Relaxed structures from a DFT study of the aqueous equilibrium [Ce(C2H4NO2)(H2O)7]²⁺ ⇌ [Ce(C2H4NO2)(OH)(H2O)5]⁺ + H2O + H⁺; ligand, in any protonation state: glycinate

They can include metastable forms and fragments. Learned potentials proposed many of the starting structures.

A dissolved species (2 C, 1 Ce, 18 H, 1 N and 9 O atoms, charge +2, doublet), relaxed in B3LYP-D4 in a continuum of water:
31
pbc="F F F"
Ce 0.531 -0.566 0.187
N -0.933 1.044 -1.412
C -1.4 2.406 -1.111
C -2.467 2.506 -0.014
O -3.178 3.533 -0.009
O -2.543 1.576 0.86
H -1.717 0.484 -1.758
H -0.287 1.109 -2.203
H -0.541 3.002 -0.759
H -1.795 2.912 -2.006
O 0.288 -3.111 -0.102
O 0.633 -1.548 2.582
O -1.94 -0.976 0.482
O 0.924 -1.174 -2.29
O 2.964 -1.365 0.472
O -0.03 1.289 1.828
O 2.078 1.364 -0.517
H -0.476 -3.52 0.336
H 1.05 -3.659 0.148
H -0.143 -1.367 3.137
H 0.755 -2.511 2.622
H -2.199 -1.496 1.259
H -2.289 -0.05 0.629
H 1.447 -0.564 -2.835
H 1.306 -2.053 -2.445
H 3.617 -1.045 -0.171
H 3.11 -2.323 0.534
H 0.029 1.069 2.77
H -0.989 1.461 1.641
H 1.699 2.256 -0.459
H 2.492 1.317 -1.394

A dissolved species (2 C, 1 Ce, 16 H, 1 N and 8 O atoms, charge +2, doublet), relaxed in B3LYP-D4 in a continuum of water:
28
pbc="F F F"
Ce 0.756 -1.232 0.924
N -0.858 2.813 -1.911
C -1.992 1.887 -1.657
C -1.564 0.678 -0.832
O -0.356 0.606 -0.475
O -2.46 -0.165 -0.569
H -1.158 3.618 -2.478
H -0.463 3.179 -1.034
H -2.389 1.553 -2.624
H -2.778 2.44 -1.126
O 1.619 -3.013 1.85
O -1.643 -1.077 1.96
O 1.96 -1.791 -1.31
O -0.964 -2.54 -0.522
O 0.855 0.189 3.105
O 2.89 0.25 0.83
H -0.636 -2.811 -1.394
H 2.791 1.168 1.127
H 2.928 -1.853 -1.269
H 0.302 0.987 3.126
H 1.964 -3.833 2.221
H -1.741 -0.422 2.668
H 1.735 0.482 3.393
H -0.091 2.344 -2.414
H 1.776 -1.191 -2.051
H -2.161 -0.73 1.199
H 3.313 0.305 -0.042
H -1.635 -1.84 -0.694

A dissolved species (2 C, 1 Ce, 20 H, 1 N and 10 O atoms, charge +2, doublet), relaxed in B3LYP-D4 in a continuum of water:
34
pbc="F F F"
Ce 0.499 0.388 -0.497
N -1.737 -2.101 2.005
C -2.585 -0.958 2.36
C -2.268 0.271 1.513
O -2.499 1.408 1.985
O -1.762 0.074 0.358
H -2.011 -2.483 1.098
H -1.867 -2.85 2.687
H -2.417 -0.698 3.415
H -3.666 -1.163 2.246
O -0.199 2.603 -1.682
O -1.229 0.071 -2.463
O 1.704 0.218 -2.815
O 2.882 -0.767 -0.342
O 0.091 2.224 1.315
O 2.503 2.055 -0.232
O 0.313 -2.155 -1.093
O 0.684 -0.951 1.702
H -0.557 2.427 -2.566
H 0.478 3.287 -1.8
H -2.064 -0.301 -2.136
H -0.953 -0.51 -3.189
H 1.597 0.984 -3.401
H 2.662 0.108 -2.707
H 3.381 -0.57 0.466
H 2.82 -1.735 -0.371
H -0.84 2.14 1.624
H 0.637 2.128 2.111
H 2.261 2.994 -0.222
H 3.193 1.974 -0.909
H -0.395 -2.351 -1.727
H 0.106 -2.689 -0.31
H 1.411 -1.59 1.72
H -0.171 -1.485 1.857

A dissolved species (2 C, 1 Ce, 18 H, 1 N and 9 O atoms, charge +2, doublet), relaxed in B3LYP-D4 in a continuum of water:
31
pbc="F F F"
Ce 0.76 0.19 -0.216
N -3.287 -1.346 0.763
C -2.946 -1.87 -0.576
C -1.649 -1.193 -0.996
O -0.563 -1.848 -1.006
O -1.649 0.061 -1.169
H -3.851 -2.026 1.275
H -3.852 -0.499 0.683
H -2.787 -2.954 -0.511
H -3.73 -1.67 -1.325
O 2.553 2.031 -0.686
O 1.601 -1.817 1.221
O 2.788 -0.953 -1.355
O -0.453 2.432 0.218
O 0.693 0.842 -2.718
O 1.768 1.123 2.004
O -0.883 -0.437 1.753
H 2.276 2.783 -1.233
H 2.946 2.423 0.109
H 0.948 -1.887 1.937
H 2.457 -1.701 1.663
H 3.151 -1.741 -0.92
H 3.546 -0.367 -1.508
H 0.049 3.234 0.002
H -1.294 2.516 -0.259
H -0.173 1.177 -3.001
H 1.346 1.466 -3.072
H 1.41 1.974 2.303
H 1.66 0.523 2.759
H -1.029 0.317 2.345
H -1.803 -0.782 1.516

A dissolved species (2 C, 1 Ce, 16 H, 1 N and 8 O atoms, charge +2, doublet), relaxed in B3LYP-D4 in a continuum of water:
28
pbc="F F F"
Ce 0.834 0.657 1.005
N -2.317 -2.376 -2.052
C -1.841 -0.991 -2.303
C -0.986 -0.475 -1.154
O -0.534 0.699 -1.259
O -0.762 -1.222 -0.167
H -1.532 -3.031 -1.929
H -2.889 -2.717 -2.837
H -1.256 -0.989 -3.232
H -2.717 -0.342 -2.438
O 2.393 1.752 -0.802
O -0.075 3.107 0.798
O 2.227 1.481 2.484
O -1.43 0.848 2.266
O 0.716 -1.393 2.598
O 2.46 -1.127 0
H -2.892 -2.431 -1.2
H 2.812 2.587 -0.538
H 1.94 1.95 -1.637
H -0.436 3.328 -0.076
H 0.582 3.798 0.981
H 2.843 1.858 3.122
H -2.006 1.568 1.961
H -1.986 0.052 2.256
H 0.358 -2.205 2.206
H 1.549 -1.657 3.02
H 2.92 -0.788 -0.784
H 2.023 -1.942 -0.292

A dissolved species (2 C, 1 Ce, 18 H, 1 N and 9 O atoms, charge +2, doublet), relaxed in B3LYP-D4 in a continuum of water:
31
pbc="F F F"
Ce -1.112 -0.016 -0.715
N 3.804 1.129 2.633
C 3.298 0.682 1.31
C 1.773 0.635 1.273
O 1.273 0.269 0.174
O 1.141 0.953 2.309
H 3.498 0.5 3.389
H 4.832 1.156 2.647
H 3.706 -0.316 1.103
H 3.668 1.378 0.545
O 0.831 -0.668 -2.41
O -0.141 -2.381 0.072
O -2.133 -1.176 -2.814
O -0.774 2.085 -1.441
O -1.441 0.677 1.728
O -3.506 1.064 -0.941
O -3.004 -1.647 0.266
H 3.463 2.071 2.871
H 0.853 -0.131 -3.218
H 1.592 -0.369 -1.883
H 0.77 -2.548 -0.219
H -0.642 -3.162 -0.212
H -1.636 -1.118 -3.645
H -3.042 -0.919 -3.039
H 0.121 2.447 -1.519
H -0.505 0.789 2.062
H -1.845 -0.009 2.28
H -4.239 0.486 -1.204
H -3.547 1.82 -1.547
H -3.874 -1.243 0.413
H -3.183 -2.435 -0.27

A dissolved species (2 C, 1 Ce, 18 H, 1 N and 9 O atoms, charge +2, doublet), relaxed in B3LYP-D4 in a continuum of water:
31
pbc="F F F"
Ce 0.869 -0.298 0.049
N -3.124 0.004 -1.072
C -3.172 1.009 -0.006
C -2.086 0.818 1.046
O -1.347 -0.222 0.96
O -1.944 1.691 1.932
H -3.786 0.259 -1.808
H -3.432 -0.903 -0.717
H -4.142 1.039 0.523
H -3.021 2.007 -0.445
O -0.624 -0.429 -1.99
O 2.401 -1.785 -1.47
O 3.059 0.995 -0.428
O 0.182 2.075 -0.742
O 0.149 -2.769 0.256
O 0.838 1.297 2.118
O 2.463 -1.288 1.847
H -0.628 -1.286 -2.444
H -1.591 -0.265 -1.686
H 2.965 -1.3 -2.094
H 1.954 -2.462 -2.001
H 3.863 0.639 -0.018
H 3.048 1.938 -0.199
H 0.285 2.254 -1.69
H 0.61 2.818 -0.288
H 0.816 -3.395 0.582
H -0.628 -2.906 0.821
H -0.107 1.564 2.228
H 1.344 2.123 2.065
H 2.301 -0.966 2.748
H 2.484 -2.256 1.92

A dissolved species (2 C, 1 Ce, 16 H, 1 N and 8 O atoms, charge +2, doublet), relaxed in B3LYP-D4 in a continuum of water:
28
pbc="F F F"
Ce 0.208 0.121 -0.401
N -1.23 -1.259 1.344
C -0.874 -0.924 2.728
C 0.593 -0.505 2.854
O 1.189 -0.171 1.767
O 1.119 -0.476 3.98
H -2.235 -1.148 1.197
H -1.023 -2.243 1.156
H -1.077 -1.74 3.438
H -1.472 -0.057 3.051
O -1.942 -0.525 -1.698
O 2.64 -0.219 -1.254
O 0.203 1.54 -2.597
O 0.52 -2.337 -1.081
O -1.606 1.709 0.5
O 1.372 2.391 0.09
H -2.481 0.22 -2.009
H -1.799 -1.081 -2.48
H 3.15 -0.908 -0.798
H 3.186 0.581 -1.194
H -0.078 1.076 -3.402
H 1.031 1.987 -2.836
H 1.057 -2.513 -1.87
H -0.259 -2.91 -1.163
H -1.486 2.647 0.282
H -2.533 1.51 0.292
H 1.749 2.897 -0.647
H 2.079 2.339 0.753

A dissolved species (2 C, 1 Ce, 14 H, 1 N and 7 O atoms, charge +2, doublet), relaxed in B3LYP-D4 in a continuum of water:
25
pbc="F F F"
Ce 0.129 0.375 0.575
N -0.255 -0.705 -1.806
C -1.184 -1.841 -1.746
C -2.185 -1.7 -0.599
O -1.875 -0.868 0.332
O -3.209 -2.402 -0.596
H -0.659 0.051 -2.364
H 0.609 -0.975 -2.279
H -1.734 -2 -2.687
H -0.611 -2.761 -1.545
O 1.868 -1.477 0.351
O 0.191 -0.656 2.911
O 0.851 2.388 2.042
O -1.34 2.212 -0.408
O 1.839 1.577 -0.901
H 2.372 -1.58 -0.472
H -2.287 2.02 -0.5
H -0.409 -1.399 3.089
H 1.694 2.812 1.812
H 1.496 2.179 -1.581
H 2.513 -1.583 1.069
H 0.88 2.261 3.004
H 0.095 -0.056 3.668
H 2.501 1.028 -1.353
H -1.288 3.098 -0.015

A dissolved species (2 C, 1 Ce, 18 H, 1 N and 9 O atoms, charge +2, doublet), relaxed in B3LYP-D4 in a continuum of water:
31
pbc="F F F"
Ce 0.509 0.987 -0.793
N -1.103 -3.267 3.192
C -0.523 -2.995 1.852
C -0.44 -1.498 1.564
O -0.867 -0.701 2.433
O 0.06 -1.192 0.447
H -2.05 -2.872 3.282
H -1.168 -4.279 3.369
H -1.153 -3.484 1.097
H 0.481 -3.44 1.813
O -1.103 3.028 -1.449
O 1.606 3.355 -0.4
O -1.868 0.063 -1.567
O 0.946 -1.17 -2.261
O 2.608 0.634 -0.049
O -0.545 1.736 1.419
O 1.237 1.76 -3.186
H 0.972 1.164 -3.904
H 0.013 2.296 1.981
H -1.949 3.036 -0.974
H -2.085 -0.808 -1.2
H 2.903 -0.27 0.132
H 2.567 3.413 -0.518
H 1.861 -1.251 -2.574
H -0.533 -2.854 3.943
H 1.234 4.065 -0.946
H 0.832 -1.892 -1.62
H -2.616 0.632 -1.325
H 2.196 1.868 -3.291
H -1.343 3.055 -2.388
H -0.68 0.88 1.919

A dissolved species with 12 outer waters (2 C, 1 Ce, 42 H, 1 N and 21 O atoms, charge +2, doublet), relaxed in B3LYP-D4 in a continuum of water:
67
pbc="F F F"
Ce -0.001 -1.091 -0.284
N 4.239 -2.825 1.308
C 3.818 -3.68 0.197
C 2.358 -3.525 -0.224
O 1.981 -4.131 -1.243
O 1.588 -2.782 0.49
H 3.805 -3.131 2.182
H 5.246 -2.933 1.447
H 4.425 -3.436 -0.689
H 3.974 -4.757 0.395
O -1.781 -2.707 -1.131
O -1.014 -2.062 1.988
O 2.274 -0.683 -1.421
O 0.993 0.288 1.671
O -0.054 1.377 -1.101
O -2.077 0.124 0.724
O -0.349 -0.951 -2.869
H 2.321 0.119 -1.983
H -2.968 -0.249 0.513
H -1.403 -1.268 2.386
H 0.667 0.054 2.554
H -2.392 -2.161 -1.664
H 0.11 -0.186 -3.249
H 0.177 1.993 -0.365
H -2.337 -3.078 -0.401
H -0.941 1.651 -1.441
H -0.269 -2.335 2.581
H -2.131 1.066 0.513
H 2.887 -0.503 -0.662
H 0.873 1.255 1.575
H -1.307 -0.772 -2.989
O -2.849 3.638 0.251
H -2.484 3.297 1.108
H -3.682 4.081 0.472
O 3.661 -0.195 0.879
H 3.909 -1.16 1.065
H 2.802 -0.067 1.331
O -1.545 2.78 2.497
H -0.633 2.816 2.151
H -1.704 1.837 2.661
O -0.49 5.083 -0.146
H -1.383 4.666 -0.11
H -0.307 5.207 -1.09
O -3.315 -3.369 1.036
H -3.857 -2.585 0.808
H -2.573 -3.007 1.566
O 3.402 2.509 -0.155
H 3.094 2.345 -1.072
H 3.64 1.622 0.181
O -2.56 2.046 -1.946
H -2.797 2.608 -1.165
H -2.598 2.637 -2.713
O 1.296 -2.818 3.181
H 1.584 -2.797 2.235
H 1.751 -2.072 3.601
O 0.905 2.987 0.92
H 0.507 3.812 0.543
H 1.84 2.939 0.599
O 2.153 1.821 -2.599
H 2.085 2.148 -3.507
H 1.237 1.793 -2.229
O -3.153 -0.58 -2.53
H -3.031 0.379 -2.324
H -3.701 -0.611 -3.329
O -4.437 -1.012 -0.048
H -4.207 -0.921 -0.999
H -5.273 -0.536 0.073

A dissolved species with 12 outer waters (2 C, 1 Ce, 42 H, 1 N and 21 O atoms, charge +2, doublet), relaxed in B3LYP-D4 in a continuum of water:
67
pbc="F F F"
Ce 0.469 0.665 -0.039
N 3.065 -3.42 1.692
C 2.688 -3.181 0.299
C 2.213 -1.763 0.064
O 1.556 -1.498 -0.993
O 2.442 -0.856 0.908
H 3.33 -4.4 1.808
H 3.891 -2.869 1.937
H 3.509 -3.364 -0.421
H 1.866 -3.857 0.019
O -1.546 -0.459 -1.158
O -0.409 -1.216 1.504
O 2.822 1.548 -0.742
O 1.256 1.674 2.151
O 0.142 3.221 -0.604
O -1.797 1.619 1.006
O 0.501 1.018 -2.562
H 2.741 2.29 -1.387
H -2.37 0.882 1.324
H -1.313 -1.048 1.851
H 1.679 1.039 2.779
H -1.984 -0.002 -1.907
H 1.053 1.707 -2.969
H 0.173 3.893 0.126
H -2.235 -1.031 -0.76
H -0.777 3.244 -0.958
H 0.103 -1.67 2.224
H -2.243 2.022 0.229
H 3.34 1.895 0
H 0.571 2.169 2.654
H 0.237 0.371 -3.257
O 0.16 5.063 1.395
H 1.055 5.292 1.69
H -0.212 4.497 2.112
O -3.423 -2.261 -0.083
H -2.689 -2.929 -0.067
H -4.14 -2.636 -0.614
O -1.073 -3.588 0.032
H -0.73 -2.798 0.505
H -0.737 -3.486 -0.884
O 0.02 -2.992 -2.567
H 0.701 -2.518 -2.02
H 0.487 -3.733 -2.982
O -3.049 -0.59 1.996
H -3.398 -1.225 1.325
H -3.601 -0.678 2.787
O -0.9 3.152 3.03
H -1.436 3.166 3.836
H -1.406 2.634 2.353
O 1.045 -2.586 3.33
H 1.791 -2.97 2.759
H 0.603 -3.342 3.744
O 2.013 3.434 -2.546
H 2.383 4.298 -2.779
H 1.297 3.599 -1.884
O -2.464 2.807 -1.431
H -2.52 2.17 -2.177
H -3.123 3.492 -1.616
O -0.524 -0.865 -4.256
H -0.365 -1.691 -3.734
H -0.159 -1.029 -5.139
O -2.597 0.787 -3.419
H -3.475 0.471 -3.681
H -1.952 0.223 -3.903
O 2.631 -0.263 3.549
H 2.026 -0.951 3.886
H 2.788 -0.579 2.631

A dissolved species with 12 outer waters (2 C, 1 Ce, 42 H, 1 N and 21 O atoms, charge +2, doublet), relaxed in B3LYP-D4 in a continuum of water:
67
pbc="F F F"
Ce -0.447 0.447 0.573
N -4.505 0.693 -0.452
C -4.439 1.921 0.345
C -3.326 1.9 1.387
O -2.638 0.831 1.495
O -3.118 2.928 2.072
H -5.21 0.803 -1.184
H -4.822 -0.087 0.129
H -5.382 2.152 0.874
H -4.238 2.774 -0.323
O -2.066 -0.011 -1.389
O 0.761 -1.15 -1.079
O 1.861 1.574 0.009
O -1.017 2.657 -0.671
O -1.441 -1.815 1.23
O -0.334 2.464 2.304
O 0.983 -0.744 2.279
H -2.037 -0.935 -1.712
H -3.014 0.212 -1.085
H 1.254 -0.562 -1.702
H 0.095 -1.623 -1.636
H 2.722 1.341 0.427
H 1.973 1.41 -0.96
H -0.91 2.528 -1.638
H -0.398 3.369 -0.414
H -0.745 -2.5 1.186
H -2.232 -2.213 0.792
H -1.279 2.732 2.393
H 0.111 3.201 1.826
H 1.775 -0.357 2.749
H 1.205 -1.656 2.019
O -1.129 -4.605 -0.721
H -0.931 -5.521 -0.965
H -0.364 -4.284 -0.184
O 1.788 0.853 -2.607
H 2.457 0.864 -3.332
H 0.932 1.153 -2.988
O 3.009 -4.879 1.404
H 3.551 -4.496 2.112
H 3.636 -5.054 0.685
O 0.873 -3.307 0.703
H 1.671 -3.843 0.928
H 1.142 -2.647 0.031
O -0.813 1.573 -3.196
H -1.292 1.782 -4.011
H -1.373 0.926 -2.694
O -3.445 -3.245 0.044
H -2.75 -3.862 -0.277
H -3.808 -2.842 -0.759
O -1.25 -2.461 -2.411
H -1.239 -3.33 -1.942
H -1.165 -2.657 -3.356
O 4.308 1.113 1.195
H 4.898 1.88 1.122
H 4.827 0.364 0.86
O 1.022 4.089 0.56
H 1.62 4.85 0.584
H 1.56 3.295 0.321
O 3.739 0.854 -4.548
H 3.716 1.629 -5.131
H 3.689 0.095 -5.151
O 1.368 2.439 4.483
H 0.672 2.437 3.784
H 0.909 2.183 5.298
O 3.003 0.418 3.568
H 2.492 1.184 3.926
H 3.533 0.769 2.821
